Relaxed structures from a DFT study of the reaction MoCl5* → MoCl4* + Cl* on Mo(110) precovered with 3.6 CH3 per nm²

They can include metastable forms and reference structures, such as a clean host or a free molecule. Learned potentials proposed many of the starting structures, and made any amorphous part.

A slab (C4H12Mo64), relaxed in rev-vdW-DF2 with the first 32 atoms held:
80
Lattice="10.9074 0 0 -3.6358 10.2836 0 0 0 25" pbc="T T F"
Mo 0 0 6
Mo 2.727 0 6
Mo 5.454 0 6
Mo 8.181 0 6
Mo -0.909 2.571 6
Mo 1.818 2.571 6
Mo 4.545 2.571 6
Mo 7.272 2.571 6
Mo -1.818 5.142 6
Mo 0.909 5.142 6
Mo 3.636 5.142 6
Mo 6.363 5.142 6
Mo -2.727 7.713 6
Mo 0 7.713 6
Mo 2.727 7.713 6
Mo 5.454 7.713 6
Mo 0.909 1.285 8.226
Mo 3.636 1.285 8.226
Mo 6.363 1.285 8.226
Mo 9.089 1.285 8.226
Mo 0 3.856 8.226
Mo 2.727 3.856 8.226
Mo 5.454 3.856 8.226
Mo 8.181 3.856 8.226
Mo -0.909 6.427 8.226
Mo 1.818 6.427 8.226
Mo 4.545 6.427 8.226
Mo 7.272 6.427 8.226
Mo -1.818 8.998 8.226
Mo 0.909 8.998 8.226
Mo 3.636 8.998 8.226
Mo 6.363 8.998 8.226
Mo 0.907 5.146 10.439
Mo 6.391 5.151 10.44
Mo 8.189 0.005 10.454
Mo -0.903 2.571 10.489
Mo 1.811 2.568 10.476
Mo 4.546 2.565 10.452
Mo 7.27 2.576 10.462
Mo -1.804 5.146 10.473
Mo 3.633 5.139 10.462
Mo -2.717 7.714 10.463
Mo 0.002 7.707 10.48
Mo 2.727 7.714 10.464
Mo 5.455 7.717 10.462
Mo -0.924 10.28 10.456
Mo 1.801 10.268 10.457
Mo 7.275 10.269 10.451
Mo 9.09 1.228 12.611
Mo 3.693 1.321 12.632
Mo 6.405 1.291 12.597
Mo 8.102 3.83 12.644
Mo 2.718 3.923 12.592
Mo 5.393 3.87 12.626
Mo -0.921 6.409 12.603
Mo 4.606 6.405 12.582
Mo 7.273 6.394 12.612
Mo 1.841 6.456 12.631
Mo 3.639 8.935 12.631
Mo -1.83 9.019 12.598
Mo 0.876 9.047 12.631
Mo 6.354 8.985 12.602
Mo 0.913 1.329 12.674
Mo 0.001 3.841 12.66
C 7.848 2.076 14.352
C 3.911 3.062 14.354
C 2.1 8.178 14.35
C 0.391 2.442 14.602
H 6.835 1.704 14.694
H 3.859 1.998 14.733
H 7.901 3.139 14.736
H 2.039 7.119 14.739
H 3.093 8.556 14.734
H 0.236 3.549 14.791
H 4.89 3.459 14.75
H 3.139 3.622 14.931
H 1.333 8.741 14.936
H 8.559 1.502 14.983
H 1.347 2.226 15.113
H -0.407 1.949 15.172
